Relaxed point defects in CuAl3TeS4 (P1)

Each is one defect in a periodic cell, named by the atoms that it adds and removes. Nearby atoms may have rearranged, and its site needn't be the most stable one. Unless it was free, the lattice is the bulk crystal's, which may come from another functional.

One interstitial Al atom (Al19Cu6S24Te6, charge +3), relaxed in r2SCAN:
55
Lattice="-2.2665 3.7252 9.2394 7.816 -4.775 4.6416 1.9706 12.9125 -0.0135" pbc="T T T"
S 1.02 5.37 2.042
S 1.966 11.782 1.982
Al 4.239 11.427 2.622
Al 3.155 4.98 2.668
S 3.33 0.422 2.921
S 4.36 6.847 2.893
Cu 6.49 6.363 3.627
Cu 5.49 0.056 3.684
S 6.542 2.091 3.921
S 7.526 8.498 3.931
S 0.919 8.695 3.895
S -0.112 2.236 3.977
Te 3.058 3.558 4.846
Te 4.051 10.004 4.793
Al 5.54 3.242 5.546
Al -1.102 3.509 5.516
Al -0.082 9.876 5.509
Al 6.513 9.79 5.63
S 0.912 12.014 5.723
S 5.514 -1.022 5.807
S 6.487 5.393 5.767
S -0.092 5.563 5.757
Al 8.599 4.983 6.607
Al 2.106 5.22 6.625
S 3.166 7.161 6.644
Al 3.07 11.653 6.632
S 2.141 0.704 6.669
Al 7.618 -1.238 6.807
Al 4.284 0.381 7.269
Al 5.275 6.763 7.263
S 5.518 2.202 7.532
S 6.499 8.627 7.509
S -0.095 8.811 7.478
S 0.8 15.238 7.559
Cu 7.683 1.835 8.255
Cu 1.119 1.923 8.318
Cu 8.624 8.347 8.28
Cu 2.056 8.38 8.251
S 2.048 4.007 8.512
S 3.08 10.447 8.501
Te 6.204 11.793 9.433
Te -0.368 11.91 9.449
Te 5.245 5.364 9.463
Te -1.216 5.814 9.498
Al 1.286 5.195 10.21
Al 2.132 11.597 10.153
S 2.095 7.351 10.39
S 3.093 13.753 10.397
Al 3.318 0.57 11.175
S 4.335 2.508 11.337
Al 4.253 6.994 11.265
S 5.359 8.937 11.256
Al 6.51 2.239 11.735
Al 7.436 8.458 11.869
Al 7.401 11.648 13.761

One interstitial Al atom (Al19Cu6S24Te6, charge +2, atomic moments summing to 0.4 μB), relaxed in r2SCAN:
55
Lattice="-2.2665 3.7252 9.2394 7.816 -4.775 4.6416 1.9706 12.9125 -0.0135" pbc="T T T"
S 1.01 5.332 2.005
S 2.019 11.802 2.161
Al 3.142 4.98 2.644
Al 4.246 11.431 2.68
S 3.358 0.427 2.917
S 4.348 6.841 2.894
Cu 6.513 6.409 3.647
Cu 5.518 0.061 3.663
S 6.542 2.118 3.92
S -0.089 2.236 3.925
S 7.416 8.615 3.871
S 0.892 8.695 3.9
Te 3.071 3.579 4.845
Te 4.038 10.007 4.841
Al -1.05 3.512 5.471
Al -0.084 9.861 5.542
Al 5.556 3.276 5.55
Al 6.503 9.811 5.618
S -0.069 5.58 5.737
S 5.526 -1.012 5.786
S 6.507 5.419 5.781
S 0.877 12.007 5.785
Al 8.65 5.053 6.63
Al 2.111 5.233 6.626
Al 7.657 -1.319 6.705
S 2.168 0.696 6.662
S 3.184 7.171 6.668
Al 3.05 11.668 6.651
Al 4.31 0.377 7.258
Al 5.303 6.786 7.273
S 0.918 15.234 7.443
S 5.527 2.212 7.521
S 6.541 8.639 7.5
S -0.11 8.781 7.509
Cu 7.7 1.831 8.223
Cu 1.139 1.938 8.291
Cu 2.05 8.392 8.261
Cu 8.643 8.339 8.36
S 2.075 4.022 8.511
S 3.077 10.465 8.523
Te -1.323 5.578 9.45
Te 6.231 11.835 9.444
Te 5.252 5.384 9.469
Te -0.365 11.948 9.471
Al 1.207 5.183 10.185
Al 2.124 11.619 10.169
S 2.067 7.333 10.385
S 3.067 13.788 10.38
Al 3.29 0.632 11.164
S 5.34 8.957 11.247
S 4.368 2.543 11.303
Al 4.241 7.011 11.258
Al 6.514 2.178 11.793
Al 7.429 8.55 11.913
Al 7.172 11.227 13.728

S in place of one Cu atom (Al18Cu5S25Te6, charge +1), loosely relaxed in r2SCAN:
54
Lattice="-2.2665 3.7252 9.2394 7.816 -4.775 4.6416 1.9706 12.9125 -0.0135" pbc="T T T"
Al -0.067 3.452 2.075
S 1.076 5.374 2.111
Al 0.902 9.857 2.099
S 2.001 11.798 2.082
Al 3.181 4.918 2.705
Al 4.13 11.493 2.674
S 4.187 7.054 2.849
S 3.352 0.435 2.946
S 6.365 6.947 3.002
Cu 5.5 0.045 3.716
Cu -0.081 6.6 3.707
Cu 0.914 13.066 3.675
S -0.068 2.245 3.949
S 7.441 8.681 3.885
S 6.545 2.089 4.002
S 0.989 8.64 3.972
Te 3.138 3.624 4.933
Te 4.092 10.074 4.878
Al -1.026 3.423 5.58
Al -0.022 9.822 5.578
Al 5.632 3.291 5.658
Al 6.517 9.805 5.692
S 5.572 -1.026 5.83
S -0.076 5.55 5.828
S 0.931 11.966 5.779
S 6.578 5.359 5.941
S 2.207 0.721 6.709
Al 2.095 5.265 6.702
S 3.237 7.169 6.733
Al 3.084 11.7 6.664
Al 4.344 0.349 7.292
Al 5.364 6.751 7.339
S 0.83 15.237 7.512
S 5.579 2.165 7.585
S 6.562 8.631 7.56
S -0.074 8.782 7.559
Cu 1.036 1.994 8.253
Cu 2.086 8.411 8.3
S 2.069 4.05 8.575
S 3.088 10.507 8.553
Te -0.417 12.007 9.442
Te 4.301 -1.037 9.504
Te 5.292 5.282 9.498
Te -1.398 5.525 9.501
Al 2.076 11.797 10.036
Al 1.101 5.203 10.212
S 2.108 7.33 10.438
S 3.053 13.875 10.382
S 5.448 8.735 10.972
Al 3.268 0.674 11.168
Al 4.274 6.88 11.297
S 4.395 2.554 11.368
Al 7.512 8.568 11.839
Al 6.537 2.158 11.935

S in place of one Al atom (Al17Cu6S25Te6, charge +1), loosely relaxed in r2SCAN:
54
Lattice="-2.2665 3.7252 9.2394 7.816 -4.775 4.6416 1.9706 12.9125 -0.0135" pbc="T T T"
Al -0.038 3.425 2.025
S 1.049 5.359 2.102
S 1.972 11.766 2.08
Al 4.084 11.307 2.582
S 3.388 0.298 2.69
Al 3.228 5.157 2.718
S 4.39 7.062 3.011
Cu 5.509 0.08 3.635
Cu -0.116 6.595 3.665
Cu 6.565 6.605 3.713
S -0.06 2.2 3.891
S 6.474 2.176 3.912
S 0.874 8.676 3.965
S 7.63 8.673 3.968
Te 3.09 3.658 4.892
Te 4.093 10.085 4.867
Al -1.014 3.38 5.53
Al 5.575 3.322 5.598
Al -0.118 9.847 5.588
Al 6.576 9.813 5.6
S 5.586 -0.983 5.778
S 6.534 5.45 5.825
S -0.075 5.519 5.81
S 0.879 11.979 5.784
S 2.263 0.701 6.596
Al 3.054 11.723 6.64
Al 8.679 5.056 6.699
Al 2.087 5.255 6.675
S 3.171 7.176 6.773
Al 4.382 0.37 7.285
Al 5.33 6.823 7.312
S 6.538 8.689 7.524
S 0.91 15.207 7.478
S 5.538 2.246 7.562
S -0.116 8.76 7.552
Cu 1.066 1.803 8.192
Cu 8.677 8.274 8.305
Cu 2.06 8.51 8.317
S 3.119 10.546 8.519
S 2.018 3.823 8.55
Te -1.549 5.316 9.414
Te 4.305 -1.054 9.482
Te 5.211 5.494 9.545
Te -0.363 11.954 9.494
S 1.147 4.967 10.061
Al 2.139 11.643 10.189
S 3.11 13.766 10.365
S 2.146 7.719 10.474
Al 3.321 0.594 11.25
S 4.4 2.531 11.309
Al 4.178 7.192 11.297
S 5.408 9.048 11.385
Al 6.527 2.127 11.903
Al 7.511 8.572 11.924

Te in place of one Cu atom (Al18Cu5S24Te7, charge +1), loosely relaxed in r2SCAN:
54
Lattice="-2.2665 3.7252 9.2394 7.816 -4.775 4.6416 1.9706 12.9125 -0.0135" pbc="T T T"
S 0.968 5.35 2.076
Al 0.921 9.845 2.121
S 2.013 11.789 2.085
Al 3.062 4.898 2.67
Al 4.146 11.493 2.672
S 3.88 7.019 2.849
S 3.367 0.438 2.947
Te 6.394 6.82 2.951
Cu 5.521 0.059 3.71
Cu -0.112 6.611 3.697
Cu 0.913 13.055 3.667
S -0.078 2.232 3.947
S 7.662 8.804 3.95
S 6.55 2.117 4.014
S 0.989 8.627 3.994
Te 3.121 3.623 4.921
Te 4.101 10.061 4.872
Al -1.012 3.437 5.572
Al -0.023 9.816 5.588
Al 5.607 3.3 5.668
Al 6.54 9.809 5.663
S 5.547 -1.012 5.824
S -0.069 5.56 5.824
S 0.955 11.951 5.766
S 6.584 5.334 6.02
Al 7.698 -1.355 6.707
S 2.196 0.711 6.717
Al 2.101 5.261 6.697
S 3.245 7.166 6.735
Al 3.1 11.678 6.671
Al 4.337 0.367 7.283
Al 5.368 6.773 7.357
S 6.573 8.647 7.545
S 0.842 15.251 7.506
S 5.54 2.194 7.599
S -0.067 8.788 7.572
Cu 1.041 1.989 8.274
Cu 2.09 8.397 8.301
S 2.081 4.047 8.572
S 3.077 10.493 8.562
Te -0.421 12.039 9.414
Te 4.321 -0.99 9.501
Te 5.289 5.292 9.501
Te -1.353 5.539 9.507
Al 2.071 11.756 10.086
Al 1.129 5.208 10.214
S 2.107 7.346 10.447
S 3.06 13.856 10.401
S 5.515 8.693 10.87
Al 3.291 0.708 11.199
S 4.419 2.597 11.347
Al 4.265 6.869 11.298
Al 7.575 8.564 11.826
Al 6.545 2.166 11.939

Te in place of one Al atom (Al17Cu6S24Te7, charge +1), relaxed in r2SCAN:
54
Lattice="-2.2665 3.7252 9.2394 7.816 -4.775 4.6416 1.9706 12.9125 -0.0135" pbc="T T T"
Al 0.924 9.87 2.06
S 2.002 11.814 2.057
Te 2.914 5.128 2.219
S 0.451 5.525 2.29
Al 4.149 11.475 2.624
S 3.405 0.404 2.874
S 4.503 6.957 2.934
Cu 5.528 0.033 3.705
Cu 6.622 6.527 3.665
S 7.568 8.593 3.941
S 0.936 8.668 3.95
S 6.591 2.079 3.969
S -0.135 2.21 4
Te 3.041 3.626 4.702
Te 4.065 10.06 4.822
Al 5.583 3.322 5.501
Al -1.09 3.41 5.624
Al 6.526 9.719 5.579
Al 0.024 9.864 5.593
S 5.469 -1.051 5.811
S 6.575 5.413 5.793
S 0.919 12.009 5.791
S -0.147 5.56 5.855
S 2.179 0.728 6.623
Al 2.059 5.255 6.613
S 3.258 7.123 6.588
Al 3.083 11.687 6.625
Al 7.565 -1.353 6.786
Al 4.286 0.358 7.272
Al 5.365 6.764 7.289
S 5.295 2.337 7.491
S 6.515 8.649 7.539
S -0.009 8.787 7.558
S 0.861 15.265 7.583
Cu 1.065 1.93 8.243
Cu 2.174 8.35 8.242
Cu 8.67 8.262 8.293
S 2.11 3.983 8.437
Cu 7.373 2.072 8.501
S 3.107 10.496 8.518
Te 4.26 -1.022 9.502
Te 5.385 5.332 9.485
Te -0.298 11.956 9.525
Te -1.268 5.673 9.612
Al 1.271 5.159 10.137
S 2.436 7.128 10.215
Al 2.225 11.737 10.151
S 3.13 13.855 10.387
Al 3.315 0.615 11.303
Al 4.437 6.934 11.286
S 5.438 8.92 11.344
S 4.422 2.536 11.369
Al 7.563 8.587 11.938
Al 6.541 2.187 11.992

Cu in place of one S atom (Al18Cu7S23Te6, charge +1), relaxed in r2SCAN:
54
Lattice="-2.2665 3.7252 9.2394 7.816 -4.775 4.6416 1.9706 12.9125 -0.0135" pbc="T T T"
Al 0.902 9.884 2.036
Al -0.066 3.424 2.053
S 1.019 5.364 2.066
S 2.006 11.813 2.073
Al 3.145 4.956 2.634
Al 4.148 11.476 2.658
S 4.397 6.818 2.827
S 3.397 0.411 2.921
Cu 5.561 0.077 3.68
Cu 6.415 6.53 3.746
Cu 0.872 13.045 3.668
S -0.104 2.223 3.936
S 6.541 2.222 3.89
S 0.866 8.671 3.905
S 7.535 8.523 3.976
Te 3.087 3.591 4.866
Te 4.076 10.042 4.852
Al -0.065 9.858 5.549
Al 5.563 3.26 5.6
Al -0.977 3.399 5.611
Al 6.558 9.738 5.604
S 5.565 -1.051 5.811
S 6.53 5.408 5.807
S -0.079 5.539 5.797
S 0.897 11.984 5.789
S 2.202 0.665 6.736
Al 2.097 5.223 6.661
S 3.194 7.157 6.682
Al 3.07 11.65 6.656
Al 4.331 0.282 7.271
Al 5.317 6.793 7.291
S -0.094 8.786 7.51
S 0.909 15.224 7.544
S 5.516 2.154 7.56
S 6.515 8.66 7.566
Cu 7.687 1.805 8.301
Cu 1.099 1.96 8.31
Cu 2.048 8.393 8.274
S 2.109 4.024 8.547
S 3.107 10.46 8.567
Te -0.404 12.005 9.433
Te -1.308 5.526 9.503
Te 5.261 5.513 9.561
Te 6.261 11.806 9.601
Al 2.102 11.701 10.133
Al 1.195 5.217 10.2
S 2.12 7.371 10.399
S 3.092 13.799 10.431
Cu 5.357 9.492 10.781
S 4.398 2.495 11.349
Al 4.336 7.293 11.313
Al 3.268 0.587 11.367
Al 7.45 8.64 11.836
Al 6.541 2.138 11.93

Cu in place of one S atom (Al18Cu7S23Te6, charge +3), loosely relaxed in r2SCAN:
54
Lattice="-2.2665 3.7252 9.2394 7.816 -4.775 4.6416 1.9706 12.9125 -0.0135" pbc="T T T"
S 0.875 5.428 1.953
S 1.952 11.8 2.059
Al 4.027 11.319 2.741
S 4.384 6.821 2.889
S 3.251 0.284 2.967
Al 2.686 5.49 3.178
Cu 5.419 -0.098 3.694
Cu 0.893 13.046 3.684
Cu 6.523 6.503 3.751
S -0.119 2.227 3.941
S 0.897 8.679 3.901
S 6.309 2.043 4.002
S 7.496 8.57 4.005
Te 2.988 3.563 4.841
Te 4.02 9.959 4.952
Al -0.057 9.873 5.525
Al 5.501 3.347 5.631
Al -1.019 3.426 5.582
Al 6.521 9.765 5.618
S 6.481 5.441 5.829
S -0.099 5.561 5.803
S 0.913 12.008 5.796
S 5.496 -1.033 5.854
Al 7.67 -1.338 6.726
Al 2.013 5.148 6.715
Al 8.657 5.109 6.663
S 3.15 7.058 6.702
Al 3.088 11.685 6.655
S 2.173 0.714 6.751
Al 4.319 0.393 7.29
Al 5.283 6.794 7.333
S -0.228 8.852 7.513
S 5.485 2.266 7.585
S 6.498 8.658 7.614
S 0.913 15.326 7.556
Cu 1.963 8.643 7.714
Cu 7.697 1.842 8.276
Cu 1.062 1.948 8.394
S 2.218 3.933 8.584
S 3.067 10.427 8.563
Cu 5.181 9.713 9.157
Te -0.43 12.002 9.413
Te 5.23 5.386 9.538
Te -1.409 5.593 9.471
Te 4.316 -0.914 9.557
Al 0.792 4.546 10.095
Al 2.046 11.631 10.184
S 3.005 13.737 10.455
S 4.32 2.514 11.327
Al 3.197 0.598 11.393
S 5.398 8.995 11.355
Al 4.925 6.852 11.6
Al 6.469 2.16 11.873
Al 7.614 8.682 11.896

Cu in place of one S atom (Al18Cu7S23Te6, charge -1), loosely relaxed in r2SCAN:
54
Lattice="-2.2665 3.7252 9.2394 7.816 -4.775 4.6416 1.9706 12.9125 -0.0135" pbc="T T T"
S 0.903 5.367 2.018
S 2.032 11.778 2.043
Al 3.025 5.019 2.625
Al 4.163 11.421 2.63
S 3.347 0.394 2.902
S 4.088 6.954 2.913
Cu 6.244 6.177 3.442
Cu 5.527 0.082 3.645
Cu 0.94 13.029 3.659
S 7.445 8.339 3.837
S -0.077 2.227 3.877
S 6.452 2.217 3.917
S 0.795 8.724 3.874
Te 4.13 10.008 4.839
Te 3.043 3.64 4.886
Al 6.62 9.635 5.48
Al -0.074 9.941 5.544
Al 5.532 3.276 5.622
Al -0.918 3.4 5.589
S 5.557 -1.095 5.745
S 6.465 5.423 5.823
S -0.055 5.57 5.782
S 1.097 11.934 5.752
Al 7.712 -1.377 6.625
Al 8.693 5.093 6.593
S 2.287 0.624 6.735
Al 2.11 5.267 6.698
S 3.203 7.198 6.727
Al 3.166 11.597 6.683
Al 4.398 0.247 7.287
Al 5.333 6.815 7.347
S -0.789 2.345 7.518
S 6.603 8.656 7.479
S -0.108 8.788 7.475
S 5.487 2.172 7.581
Cu 7.672 1.842 8.293
Cu 1.309 1.975 8.347
Cu 2.021 8.403 8.323
S 2.21 4.101 8.599
S 3.096 10.452 8.61
Te -0.385 12.092 9.306
Te -1.373 5.487 9.435
Te 6.319 11.762 9.547
Te 5.266 5.817 9.733
Al 1.13 5.229 10.197
Al 2.018 11.673 10.155
S 1.937 7.377 10.434
S 3.11 13.762 10.409
Cu 5.555 9.411 10.86
Al 3.289 0.499 11.305
S 4.365 2.457 11.331
Al 4.132 7.637 11.578
Al 7.612 8.755 11.617
Al 6.521 2.152 11.885

Cu in place of one S atom (Al18Cu7S23Te6, charge -3), loosely relaxed in r2SCAN:
54
Lattice="-2.2665 3.7252 9.2394 7.816 -4.775 4.6416 1.9706 12.9125 -0.0135" pbc="T T T"
Al 0.017 3.421 2.013
Al 3.606 5.018 2.029
S 2.009 11.737 2.073
S 1.111 5.291 2.177
Al 4.168 11.383 2.62
S 3.358 0.319 2.856
S 4.347 6.977 3.027
Cu 5.503 0.062 3.699
Cu -0.084 6.522 3.667
Cu 6.489 6.489 3.702
S -0.089 2.205 3.911
S 0.91 8.645 3.889
S 7.493 8.585 3.917
S 6.513 2.15 3.958
Te 3.167 3.854 4.748
Te 4.067 10.013 4.875
Al -0.1 9.858 5.462
Al 5.514 3.279 5.584
Al -0.985 3.4 5.56
Al 6.576 9.766 5.562
S 5.596 -1.048 5.818
S -0.057 5.514 5.845
S 0.914 11.991 5.754
S 6.498 5.434 5.863
S 2.32 0.731 6.51
Al 8.669 5.059 6.65
Al 3.105 11.78 6.564
Al 2.152 5.176 6.761
Al 4.4 0.35 7.26
S 3.038 7.166 7.32
Al 5.273 6.797 7.395
S -0.186 8.768 7.379
S 6.533 8.658 7.499
S 0.951 15.188 7.488
S 5.565 2.209 7.565
Cu 1.121 1.763 8.177
Cu 8.687 8.269 8.271
S 2.102 3.776 8.475
S 3.172 10.655 8.456
Cu 1.344 9.362 8.91
Te 4.324 -1.027 9.496
Te -1.388 5.436 9.485
Te -0.357 11.935 9.467
Te 5.275 5.536 9.612
Cu 2.257 7.258 9.677
Al 1.316 5.214 10.1
Al 2.136 11.547 10.233
S 3.071 13.741 10.365
Al 3.256 0.583 11.284
S 4.38 2.492 11.339
Al 3.877 7.288 11.391
S 5.442 9.003 11.411
Al 7.531 8.576 11.911
Al 6.505 2.08 11.966

Cu in place of one S atom (Al18Cu7S23Te6, charge +2, atomic moments summing to 0.4 μB), loosely relaxed in r2SCAN:
54
Lattice="-2.2665 3.7252 9.2394 7.816 -4.775 4.6416 1.9706 12.9125 -0.0135" pbc="T T T"
S 0.871 5.434 1.966
S 1.955 11.809 2.071
Al 4.033 11.321 2.732
S 4.396 6.812 2.897
S 3.269 0.279 2.968
Al 2.667 5.531 3.216
Cu 5.449 -0.07 3.714
Cu 6.537 6.505 3.743
Cu 0.876 13.056 3.677
S -0.119 2.229 3.946
S 6.315 2.061 3.965
S 7.496 8.576 4.005
S 0.856 8.719 3.965
Te 3.009 3.581 4.843
Te 4.021 9.964 4.94
Al 5.549 3.332 5.598
Al -1.029 3.403 5.601
Al 6.519 9.764 5.619
S 6.506 5.441 5.82
S -0.11 5.547 5.809
S 0.921 12.016 5.778
S 5.5 -1.039 5.856
Al 3.072 11.685 6.643
Al 7.67 -1.329 6.737
S 2.182 0.705 6.738
Al 8.669 5.107 6.705
Al 2.013 5.15 6.706
S 3.135 7.066 6.653
Al 4.329 0.399 7.284
Al 5.27 6.766 7.31
S -0.239 8.852 7.525
S 0.876 15.259 7.542
S 5.49 2.267 7.57
S 6.476 8.648 7.602
Cu 1.96 8.652 7.683
Cu 7.704 1.869 8.293
Cu 1.032 1.927 8.363
S 2.177 3.919 8.571
S 3.049 10.441 8.555
Cu 5.165 9.71 9.161
Te 4.313 -0.915 9.55
Te 5.133 5.374 9.46
Te -1.409 5.598 9.478
Te -0.406 12.017 9.477
Al 0.8 4.568 10.109
Al 7.623 5.169 10.194
Al 2.046 11.639 10.205
S 3.02 13.742 10.452
S 4.325 2.513 11.335
S 5.338 9.003 11.338
Al 3.207 0.599 11.393
Al 5.333 6.752 11.681
Al 6.475 2.166 11.873
Al 7.521 8.612 11.873

Cu in place of one S atom (Al18Cu7S23Te6, charge -2, atomic moments summing to 0.5 μB), loosely relaxed in r2SCAN:
54
Lattice="-2.2665 3.7252 9.2394 7.816 -4.775 4.6416 1.9706 12.9125 -0.0135" pbc="T T T"
Al -0.003 3.427 2.037
Al 3.377 5.094 2.047
S 2.018 11.765 2.061
S 1.004 5.359 2.163
Al 4.167 11.416 2.642
S 3.391 0.342 2.898
S 4.373 6.969 2.971
Cu 5.531 0.021 3.731
Cu 6.53 6.485 3.669
S -0.074 2.205 3.924
S 0.953 8.645 3.87
S 7.543 8.565 3.944
S 6.545 2.095 3.973
Te 3.167 3.866 4.703
Te 4.07 10.018 4.884
Al -0.035 9.853 5.449
Al 5.523 3.285 5.55
Al -1.005 3.395 5.56
Al 6.576 9.734 5.576
S 0.909 11.992 5.741
S 5.591 -1.077 5.837
S 6.498 5.439 5.837
S -0.067 5.519 5.823
S 2.288 0.73 6.544
Al 8.675 5.086 6.647
Al 3.086 11.769 6.583
Al 2.135 5.202 6.715
Al 4.38 0.34 7.261
Al 5.26 6.779 7.391
S 3.014 7.175 7.353
S -0.196 8.797 7.378
S 5.522 2.219 7.534
S 6.514 8.635 7.521
S 0.893 15.187 7.489
Cu 1.073 1.809 8.18
Cu 7.67 1.813 8.329
Cu 8.683 8.279 8.258
S 2.095 3.818 8.456
S 3.141 10.651 8.493
Cu 1.34 9.344 8.9
Te 4.303 -1.032 9.509
Te 5.334 5.392 9.536
Te -1.255 5.509 9.524
Te -0.341 11.962 9.469
Cu 2.251 7.329 9.755
Al 1.431 5.187 10.164
Al 2.162 11.665 10.231
S 3.104 13.804 10.387
Al 3.283 0.571 11.314
Al 4.007 7.012 11.28
S 4.403 2.477 11.369
S 5.367 8.893 11.372
Al 7.487 8.559 11.881
Al 6.534 2.088 11.96

Cu in place of one Te atom (Al18Cu7S24Te5, charge +1), relaxed in r2SCAN:
54
Lattice="-2.2665 3.7252 9.2394 7.816 -4.775 4.6416 1.9706 12.9125 -0.0135" pbc="T T T"
Cu 0.428 1.371 0.173
Al -0.019 3.34 1.931
S 1.038 5.308 2.044
Al 0.913 9.973 2
S 2.08 11.925 1.962
Al 4.196 11.484 2.633
Al 3.19 5.05 2.679
S 3.288 0.498 2.867
S 4.457 6.89 2.899
Cu -0.091 6.61 3.62
Cu 0.893 13.052 3.626
Cu 5.47 0.124 3.651
Cu 6.668 6.585 3.676
S -0.029 2.199 3.857
S 6.52 2.16 3.929
S 0.901 8.738 3.883
S 7.874 8.671 4.033
Te 4.134 10.05 4.819
Te 3.107 3.666 4.906
Al -0.998 3.401 5.491
Al 5.601 3.343 5.582
Al -0.101 9.811 5.578
Al 6.622 9.779 5.585
S 5.602 -1.015 5.778
S 6.561 5.487 5.791
S -0.117 5.555 5.795
S 0.902 11.96 5.766
Al 3.092 11.672 6.636
S 2.231 0.698 6.695
Al 2.062 5.291 6.668
S 3.193 7.202 6.713
Al 4.381 0.366 7.275
Al 5.331 6.824 7.29
S 5.559 2.235 7.531
S 6.552 8.679 7.528
S 0.902 15.259 7.47
S -0.121 8.727 7.568
Cu 1.103 1.959 8.256
Cu 2.045 8.428 8.307
S 3.087 10.494 8.527
S 1.848 4.129 8.573
Te 4.315 -1.056 9.482
Te 5.223 5.393 9.485
Te -0.331 12.034 9.488
Al 0.778 5.3 10.145
Al 2.169 11.69 10.173
S 1.97 7.351 10.407
S 3.163 13.81 10.429
Al 3.372 0.582 11.291
Al 4.198 7.031 11.255
S 5.364 8.955 11.306
S 4.434 2.519 11.434
Al 7.51 8.588 11.871
Al 6.53 2.049 12.052

Cu in place of one Te atom (Al18Cu7S24Te5, charge -1), loosely relaxed in r2SCAN:
54
Lattice="-2.2665 3.7252 9.2394 7.816 -4.775 4.6416 1.9706 12.9125 -0.0135" pbc="T T T"
Cu 0.376 1.689 0.183
Al 0.916 9.916 2.035
Al 0.036 3.079 2.065
S 1.009 5.192 2.056
S 2.006 11.862 2.055
Al 3.16 5.024 2.608
Al 4.157 11.538 2.627
S 3.25 0.547 2.652
S 4.437 6.871 2.891
Cu -0.084 6.573 3.54
Cu 5.38 0.119 3.611
Cu 6.656 6.601 3.667
Cu 0.856 13.038 3.71
S 6.503 2.141 3.889
S 0.888 8.693 3.902
S 7.824 8.705 4.034
S -0.095 2.158 4.125
Te 3.128 3.646 4.848
Te 4.156 10.113 4.83
Al 5.601 3.329 5.548
Al -0.1 9.788 5.586
Al 6.673 9.854 5.616
Al -1.034 3.427 5.656
S -0.054 5.54 5.675
S 5.538 -0.939 5.829
S 6.574 5.467 5.784
S 0.879 11.938 5.816
Al 2.07 5.245 6.61
Al 3.088 11.698 6.647
S 2.182 0.736 6.748
S 3.212 7.173 6.667
Al 4.349 0.39 7.276
Al 5.341 6.823 7.267
S 5.553 2.259 7.509
Al -1.107 6.651 7.48
S -0.1 8.704 7.528
S 6.537 8.688 7.532
S 0.797 15.244 7.612
Cu 2.067 8.443 8.25
Cu 1.043 2.008 8.3
S 1.914 4.141 8.534
S 3.096 10.515 8.534
Te 4.306 -0.979 9.528
Te 5.227 5.394 9.467
Te -0.339 11.972 9.508
Al 0.517 5.373 9.856
Al 2.181 11.706 10.187
S 1.952 7.348 10.335
S 3.144 13.832 10.455
Al 4.137 7.018 11.218
Al 3.384 0.667 11.331
S 5.341 8.927 11.31
S 4.538 2.528 11.534
Al 7.479 8.565 11.909

Cu in place of one Te atom (Al18Cu7S24Te5, charge -3), loosely relaxed in r2SCAN:
54
Lattice="-2.2665 3.7252 9.2394 7.816 -4.775 4.6416 1.9706 12.9125 -0.0135" pbc="T T T"
Cu 0.608 1.766 0.27
Al 0.903 9.953 2.04
Al 0.166 3.03 2.09
S 0.995 5.164 2.051
S 2.031 11.876 2.069
Al 3.132 4.983 2.626
Al 4.15 11.489 2.794
S 3.389 0.416 2.887
S 4.281 6.881 2.901
Cu 5.539 -0.033 3.644
Cu 6.45 6.448 3.576
S 7.394 8.54 3.734
Cu 0.888 13.023 3.786
S 6.497 2.146 3.866
S 0.833 8.697 3.882
S -0.065 2.177 4.175
Te 3.101 3.68 4.907
Te 4.188 10.13 4.937
Al 5.59 3.316 5.532
Al 6.006 -3.208 5.589
Al -1.072 3.484 5.643
Al -0.105 9.804 5.597
S 6.557 5.456 5.742
S -0.102 5.577 5.738
S 5.607 -0.898 5.8
S 0.855 11.961 5.858
Al 3.101 11.684 6.616
Al 2.009 5.289 6.713
S 3.204 7.194 6.713
S 2.135 0.761 6.806
Al 4.331 0.356 7.174
Al 5.405 6.934 7.179
S 6.73 8.714 7.321
S 5.536 2.242 7.48
S -0.196 8.67 7.498
S 0.753 15.31 7.608
Cu 7.707 1.77 8.209
Cu 0.988 2.073 8.333
Cu 1.972 8.444 8.272
S 3.009 10.52 8.55
S 1.886 4.184 8.629
Te 4.288 -0.984 9.434
Te 5.27 5.483 9.387
Te -0.401 12.002 9.491
Al 0.598 5.34 10.229
Al 2.106 11.715 10.192
S 2.026 7.365 10.401
S 3.009 13.842 10.418
Al 3.26 0.66 11.206
S 4.34 2.581 11.161
Al 4.18 7.034 11.209
S 5.343 8.941 11.249
Al 7.468 8.622 11.903
Al 6.333 1.91 12.148

Cu in place of one Te atom (Al18Cu7S24Te5, charge -2, atomic moments summing to 0.5 μB), loosely relaxed in r2SCAN:
54
Lattice="-2.2665 3.7252 9.2394 7.816 -4.775 4.6416 1.9706 12.9125 -0.0135" pbc="T T T"
Cu 0.53 1.744 0.348
Al -0.114 3.221 2.039
S 0.986 5.214 2.039
Al 0.908 9.945 2.044
S 2.02 11.883 2.061
Al 3.134 4.981 2.605
S 3.334 0.466 2.798
Al 4.145 11.497 2.761
S 4.317 6.862 2.887
Cu 5.471 0.055 3.636
Cu 6.492 6.456 3.591
S 7.562 8.505 3.781
Cu 0.896 13.032 3.784
S 6.501 2.151 3.883
S 0.861 8.697 3.896
S -0.102 2.233 4.081
Te 3.1 3.656 4.869
Te 4.233 10.133 4.902
Al 5.583 3.323 5.544
Al -1.075 3.47 5.629
Al -0.102 9.799 5.594
Al 7.803 9.695 5.664
S 5.534 -0.871 5.812
S 6.558 5.456 5.757
S -0.108 5.576 5.778
S 0.873 11.947 5.845
Al 3.117 11.661 6.605
Al 2.048 5.271 6.662
S 3.212 7.187 6.688
S 2.125 0.756 6.764
Al 4.293 0.404 7.233
Al 5.389 6.894 7.206
S 6.679 8.704 7.411
S 5.531 2.261 7.505
S -0.154 8.694 7.532
S 0.774 15.284 7.58
Cu 7.7 1.789 8.234
Cu 0.997 2.035 8.313
Cu 2.024 8.435 8.268
S 3.045 10.511 8.541
S 1.958 4.127 8.564
Te 5.255 5.438 9.41
Te 4.276 -0.978 9.456
Te -0.382 12.007 9.497
Al 0.651 5.28 10.052
Al 2.128 11.704 10.18
S 2.001 7.338 10.371
S 3.042 13.836 10.427
Al 3.273 0.647 11.249
Al 4.17 7.017 11.208
S 5.34 8.924 11.249
S 4.404 2.539 11.331
Al 7.47 8.598 11.895
Al 6.473 1.939 12.19
